Relaxed crystal structures

AuBiSb (C2), relaxed in r2SCAN:
{"group": "C2", "cell": {"a": 7.433, "b": 7.247, "c": 7.304, "beta": 117.17}, "sites": [["Au", "4c", 0.245, 0, 0.2321], ["Bi", "4c", 0.2301, 0.8566, 0.5906], ["Sb", "4c", 0.2163, 0.6477, 0.0918]]}

SrAuBi (P63mc), relaxed in r2SCAN:
{"group": "P6_3mc", "cell": {"a": 4.849, "c": 8.817}, "sites": [["Sr", "2a", 0, 0, 0], ["Au", "2b", "1/3", "2/3", 0.2674], ["Bi", "2b", "1/3", "2/3", 0.7429]]}

CaAuSb (P63mc), relaxed in r2SCAN:
{"group": "P6_3mc", "cell": {"a": 4.65, "c": 8.057}, "sites": [["Ca", "2a", 0, 0, 0], ["Au", "2b", "1/3", "2/3", 0.2861], ["Sb", "2b", "1/3", "2/3", 0.7318]]}

CaAuBi (R3m), relaxed in r2SCAN:
{"group": "R3m", "cell": {"a": 4.823, "c": 35.804}, "sites": [["Bi", "3a", 0, 0, 0], ["Bi", "3a", 0, 0, 0.221], ["Bi", "3a", 0, 0, 0.7784], ["Au", "3a", 0, 0, 0.9122], ["Au", "3a", 0, 0, 0.1341], ["Au", "3a", 0, 0, 0.6947], ["Ca", "3a", 0, 0, 0.3931], ["Ca", "3a", 0, 0, 0.5045], ["Ca", "3a", 0, 0, 0.6127]]}

CaAuBi (P63mc), relaxed in r2SCAN:
{"group": "P6_3mc", "cell": {"a": 4.837, "c": 15.967}, "sites": [["Bi", "2a", 0, 0, 0], ["Bi", "2b", "1/3", "2/3", 0.2506], ["Au", "2a", 0, 0, 0.8042], ["Au", "2b", "1/3", "2/3", 0.0628], ["Ca", "2b", "1/3", "2/3", 0.8787], ["Ca", "2b", "1/3", "2/3", 0.6331]]}

SrAuBi (P63mc), relaxed in r2SCAN:
{"group": "P6_3mc", "cell": {"a": 4.875, "c": 17.885}, "sites": [["Bi", "2a", 0, 0, 0], ["Bi", "2b", "1/3", "2/3", 0.2434], ["Au", "2a", 0, 0, 0.7614], ["Au", "2b", "1/3", "2/3", 0.0381], ["Sr", "2b", "1/3", "2/3", 0.8675], ["Sr", "2b", "1/3", "2/3", 0.6254]]}
